Relaxed surfaces of Te5Zn6As2Mn2 (I-4m2)

Miller indices refer to the conventional cell with roughly a = 4.2 Å, c = 41.9 Å. A slab's termination, or an adsorbate's site, needn't be the most stable one. Unless it was free, the lattice is the bulk crystal's, which may come from another functional.

A (101) slab (6 As, 6 Mn, 15 Te and 18 Zn atoms), relaxed in r2SCAN+rVV10 with the first 15 atoms held:
45
Lattice="4.2324 0 0 -2.1162 21.286 0 0 0 26.4764" pbc="T T F"
Mn 2.116 10.117 11.351
As 0 11.549 11.495
Zn 2.116 16.038 11.943
Te 0 17.577 12.097
Zn 0 0.908 12.558
Te 2.116 2.447 12.712
Zn 0 7.049 13.172
As 2.116 8.474 13.314
Mn 0 9.907 13.457
Zn 0 12.764 13.743
Te 2.116 14.29 13.895
Zn 0 18.905 14.356
Te 2.116 20.444 14.51
Zn 2.116 3.776 14.971
Te 0 5.313 15.125
As 0 12.046 7.297
Mn 2.116 10.872 7.457
Te 0 18.17 7.651
Te 2.116 2.998 8.252
Zn 2.116 16.858 8.266
Zn 0 1.674 8.868
As 2.116 8.888 9.024
Mn 0 10.403 9.223
Zn 0 13.201 9.431
Zn 0 7.748 9.583
Te 2.116 14.726 9.7
Zn 0 19.259 10.036
Te 2.116 20.828 10.299
Zn 2.116 4.071 10.633
Te 0 5.627 10.949
Mn 2.116 9.774 15.577
As 0 11.087 15.642
Mn 0 8.113 15.859
Zn 2.116 15.537 16.25
Te 0 17.126 16.307
Zn 0 0.424 16.86
Te 2.116 2.026 16.931
Zn 0 12.793 17.341
As 2.116 8.173 17.475
Zn 0 6.815 18.022
Zn 0 18.966 18.105
Te 2.116 13.898 18.287
Zn 2.116 3.871 18.736
Te 2.116 20.142 18.96
Te 0 4.925 19.751

A (100) slab (10 As, 10 Mn, 25 Te and 30 Zn atoms), relaxed in r2SCAN+rVV10 with the first 15 atoms held:
75
Lattice="4.2324 0 0 0 42.3612 0 0 0 22.7449" pbc="T T F"
Te 0 0 11.372
Zn 2.116 4.64 11.372
Te 0 6.185 11.372
Mn 2.116 10.59 11.372
As 0 12.03 11.372
Zn 2.116 16.54 11.372
Te 0 18.087 11.372
Zn 2.116 22.727 11.372
Te 0 24.274 11.372
Zn 2.116 28.899 11.372
As 0 30.332 11.372
Mn 2.116 31.771 11.372
Zn 2.116 34.642 11.372
Te 0 36.176 11.372
Zn 2.116 40.814 11.372
Te 0 0.128 6.9
Te 0 6.331 6.9
Te 0 18.224 6.913
Te 0 24.393 6.885
As 0 30.492 6.936
Te 0 36.26 6.955
As 0 11.966 7.178
Mn 2.116 31.841 7.235
Mn 2.116 10.83 7.51
Zn 2.116 5.095 7.635
Zn 2.116 23.13 7.63
Zn 2.116 41.255 7.625
Zn 2.116 16.96 7.655
Zn 2.116 29.34 7.776
Zn 2.116 35.143 7.875
Zn 0 1.507 9.147
Zn 0 25.705 9.135
Te 2.116 3.068 9.243
Zn 0 7.665 9.166
Zn 0 13.375 9.183
Zn 0 19.554 9.16
Mn 0 31.735 9.221
Zn 0 37.692 9.164
Te 2.116 39.245 9.248
As 2.116 9.087 9.333
Mn 0 10.545 9.315
Te 2.116 14.967 9.267
Te 2.116 21.156 9.26
Te 2.116 27.298 9.271
As 2.116 33.198 9.312
As 2.116 9.087 13.412
Mn 0 10.545 13.43
As 2.116 33.198 13.433
Te 2.116 3.068 13.502
Te 2.116 14.967 13.477
Te 2.116 21.156 13.485
Te 2.116 27.298 13.473
Mn 0 31.735 13.524
Te 2.116 39.245 13.497
Zn 0 1.507 13.597
Zn 0 7.665 13.579
Zn 0 13.375 13.562
Zn 0 19.554 13.585
Zn 0 25.705 13.61
Zn 0 37.692 13.581
Zn 2.116 35.143 14.87
Zn 2.116 29.34 14.969
Zn 2.116 5.095 15.11
Zn 2.116 16.96 15.09
Zn 2.116 23.13 15.115
Zn 2.116 41.255 15.12
Mn 2.116 10.83 15.235
Mn 2.116 31.841 15.51
As 0 11.966 15.567
Te 0 0.128 15.845
Te 0 6.331 15.845
Te 0 18.224 15.832
As 0 30.492 15.809
Te 0 36.26 15.79
Te 0 24.393 15.86

A (101) slab (6 As, 6 Mn, 15 Te and 18 Zn atoms), relaxed in r2SCAN+rVV10 with the first 17 atoms held:
45
Lattice="4.2324 0 0 -2.1162 21.286 0 0 0 26.6289" pbc="T T F"
Mn 0 9.907 11.066
Zn 0 12.764 11.351
Te 2.116 14.29 11.504
Zn 0 18.905 11.965
Te 2.116 20.444 12.119
Zn 2.116 3.776 12.58
Te 0 5.313 12.734
Mn 2.116 9.696 13.172
As 0 11.128 13.315
Zn 2.116 15.617 13.763
Te 0 17.156 13.917
Zn 0 0.487 14.378
Te 2.116 2.026 14.532
Zn 0 6.629 14.992
As 2.116 8.054 15.134
Mn 0 9.486 15.277
Zn 0 12.343 15.563
Te 2.116 14.833 7.127
Te 2.116 21.024 7.683
Zn 0 13.594 7.897
Te 0 5.909 8.301
Zn 0 19.709 8.292
Zn 2.116 4.589 8.914
As 0 11.532 9.123
Mn 2.116 10.29 9.25
Zn 2.116 16 9.463
Te 0 17.562 9.708
Zn 0 0.854 10.057
Te 2.116 2.424 10.314
Zn 0 6.994 10.688
As 2.116 8.444 10.951
Te 2.116 13.882 15.72
Zn 0 18.405 16.263
Te 2.116 19.99 16.322
Zn 2.116 3.231 16.908
Te 0 4.819 16.93
Mn 2.116 9.338 17.345
As 0 10.775 17.436
Zn 2.116 15.704 17.533
Zn 0 0.51 18.15
Te 0 16.867 18.393
Zn 0 6.666 18.679
Te 2.116 1.676 19.014
Mn 0 9.24 19.309
As 2.116 7.794 19.451

A (1 1 14) slab (10 As, 10 Mn, 25 Te and 30 Zn atoms), relaxed in r2SCAN+rVV10 with the first 15 atoms held:
75
Lattice="5.9856 0 0 0 29.7909 0 0 0 23.0081" pbc="T T F"
Zn 4.489 21.473 11.396
Te 2.993 23.616 11.41
Zn 4.489 25.766 11.433
Zn 4.489 0.279 11.48
Te 2.993 2.431 11.504
Zn 4.489 4.583 11.528
Mn 1.496 17.327 11.504
Mn 4.489 17.327 11.504
As 2.993 19.403 11.452
Te 2.993 27.918 11.456
Te 2.993 6.735 11.552
Zn 4.489 8.887 11.576
Te 2.993 11.038 11.598
Zn 4.489 13.181 11.613
As 2.993 15.251 11.556
Te 2.8 27.87 6.937
Te 2.851 2.396 6.976
Te 2.859 6.707 7.016
As 2.843 23.538 7.039
Te 2.856 10.989 7.056
Te 2.832 15.23 7.053
As 3.176 19.477 7.36
Mn 1.611 21.443 7.377
Zn 4.037 0.214 7.679
Zn 4.061 4.541 7.718
Mn 4.359 21.692 7.688
Zn 3.864 25.631 7.654
Zn 4.074 8.838 7.773
Zn 4.078 13.109 7.813
Zn 4.097 17.24 7.907
Zn 1.585 23.621 9.172
Te 5.942 25.707 9.246
Zn 1.503 27.863 9.219
Te 0.019 0.254 9.339
Zn 1.553 2.407 9.257
Zn 1.568 6.714 9.303
Te 0.032 4.565 9.387
Te 0.042 8.867 9.443
Zn 1.576 11.012 9.35
Zn 1.608 15.284 9.384
As 0.057 17.329 9.421
Mn 1.586 19.38 9.357
As 0.147 21.485 9.431
Te 0.039 13.164 9.489
Mn 4.605 19.443 9.451
Te 0.039 21.49 13.519
Te 0.032 0.298 13.621
As 0.147 13.169 13.577
Mn 4.605 15.21 13.557
As 0.057 17.325 13.587
Zn 1.608 19.37 13.624
Te 0.042 25.787 13.565
Te 0.019 4.609 13.669
Mn 1.586 15.274 13.651
Zn 1.576 23.642 13.658
Zn 1.568 27.94 13.705
Zn 1.553 2.456 13.751
Zn 1.503 6.79 13.789
Te 5.942 8.947 13.762
Zn 1.585 11.033 13.836
Zn 4.097 17.414 15.101
Zn 4.078 21.545 15.195
Zn 4.074 25.816 15.235
Zn 4.061 0.322 15.29
Zn 4.037 4.649 15.329
Mn 4.359 12.961 15.32
Zn 3.864 9.022 15.354
Mn 1.611 13.211 15.632
As 3.176 15.176 15.648
Te 2.851 2.467 16.033
As 2.843 11.116 15.97
Te 2.832 19.424 15.955
Te 2.856 23.664 15.952
Te 2.859 27.947 15.992
Te 2.8 6.784 16.071

A (001) slab (4 As, 4 Mn, 10 Te and 12 Zn atoms), relaxed in r2SCAN+rVV10 with the first 20 atoms held:
30
Lattice="5.9856 0 0 0 5.9856 0 0 0 35.4606" pbc="T T F"
As 2.993 0 11.651
As 0 2.993 11.651
Mn 1.496 1.496 13.09
Mn 4.489 1.496 13.09
Mn 1.496 4.489 13.09
Mn 4.489 4.489 13.09
As 0 0 14.529
As 2.993 2.993 14.529
Zn 4.489 1.496 15.961
Zn 1.496 4.489 15.961
Te 2.993 0 17.495
Te 0 2.993 17.495
Zn 1.496 1.496 19.04
Zn 4.489 4.489 19.04
Te 0 0 20.587
Te 2.993 2.993 20.587
Zn 4.489 1.496 22.133
Zn 1.496 4.489 22.133
Te 2.993 0 23.68
Te 0 2.993 23.68
Te 3.215 3.215 8.61
Te 5.763 5.763 8.61
Zn 1.496 1.496 8.714
Zn 4.489 1.496 10.192
Zn 1.496 4.489 10.192
Zn 1.496 1.496 25.25
Zn 4.489 4.489 25.25
Te 5.768 0.218 26.859
Te 3.211 2.775 26.859
Zn 1.496 4.489 26.96
